Relaxed crystal structures

Ti3AsH (Cmcm), relaxed in r2SCAN:
{"group": "Cmcm", "cell": {"a": 3.423, "b": 9.594, "c": 8.038}, "sites": [["Ti", "4c", 0, 0.0567, 0.25], ["Ti", "8f", 0, 0.3639, 0.0418], ["As", "4c", 0, 0.7672, 0.25], ["H", "4a", 0, 0, 0]]}

TiVH (P4/nmm), relaxed in r2SCAN:
{"group": "P4/nmm", "origin": 2, "cell": {"a": 3.182, "c": 6.529}, "sites": [["Ti", "2c", 0.25, 0.25, 0.1569], ["V", "2c", 0.25, 0.25, 0.5966], ["H", "2a", 0.75, 0.25, 0]]}

Ti6Sb2H (P-4m2), relaxed in r2SCAN:
{"group": "P-4m2", "cell": {"a": 5.247, "c": 5.242}, "sites": [["Ti", "4j", 0.253, 0, 0.258], ["Ti", "1b", 0.5, 0.5, 0], ["Ti", "1c", 0.5, 0.5, 0.5], ["Sb", "2g", 0, 0.5, 0.2507], ["H", "1a", 0, 0, 0]]}

Ti3Fe2H2 (I4/mmm), relaxed in r2SCAN:
{"group": "I4/mmm", "cell": {"a": 2.921, "c": 16.916}, "sites": [["Ti", "2a", 0, 0, 0], ["Ti", "4e", 0, 0, 0.1762], ["Fe", "4e", 0, 0, 0.413], ["H", "4d", 0, 0.5, 0.25]]}

Ti3SnH (Pm-3m), relaxed in r2SCAN:
{"group": "Pm-3m", "cell": {"a": 4.167}, "sites": [["Sn", "1a", 0, 0, 0], ["Ti", "3c", 0, 0.5, 0.5], ["H", "1b", 0.5, 0.5, 0.5]]}

Ti6AlSnH2 (Fm-3m), relaxed in r2SCAN:
{"group": "Fm-3m", "cell": {"a": 8.233}, "sites": [["Al", "4a", 0, 0, 0], ["Sn", "4b", 0.5, 0.5, 0.5], ["Ti", "24d", 0, 0.25, 0.25], ["H", "8c", 0.25, 0.25, 0.25]]}

Ti6AlGeH2 (Fm-3m), relaxed in r2SCAN:
{"group": "Fm-3m", "cell": {"a": 8.087}, "sites": [["Al", "4a", 0, 0, 0], ["Ge", "4b", 0.5, 0.5, 0.5], ["Ti", "24d", 0, 0.25, 0.25], ["H", "8c", 0.25, 0.25, 0.25]]}

Ti6AlGeH2 (Fm-3m), relaxed in PBEsol:
{"group": "Fm-3m", "cell": {"a": 8.02}, "sites": [["Al", "4a", 0, 0, 0], ["Ge", "4b", 0.5, 0.5, 0.5], ["Ti", "24d", 0, 0.25, 0.25], ["H", "8c", 0.25, 0.25, 0.25]]}
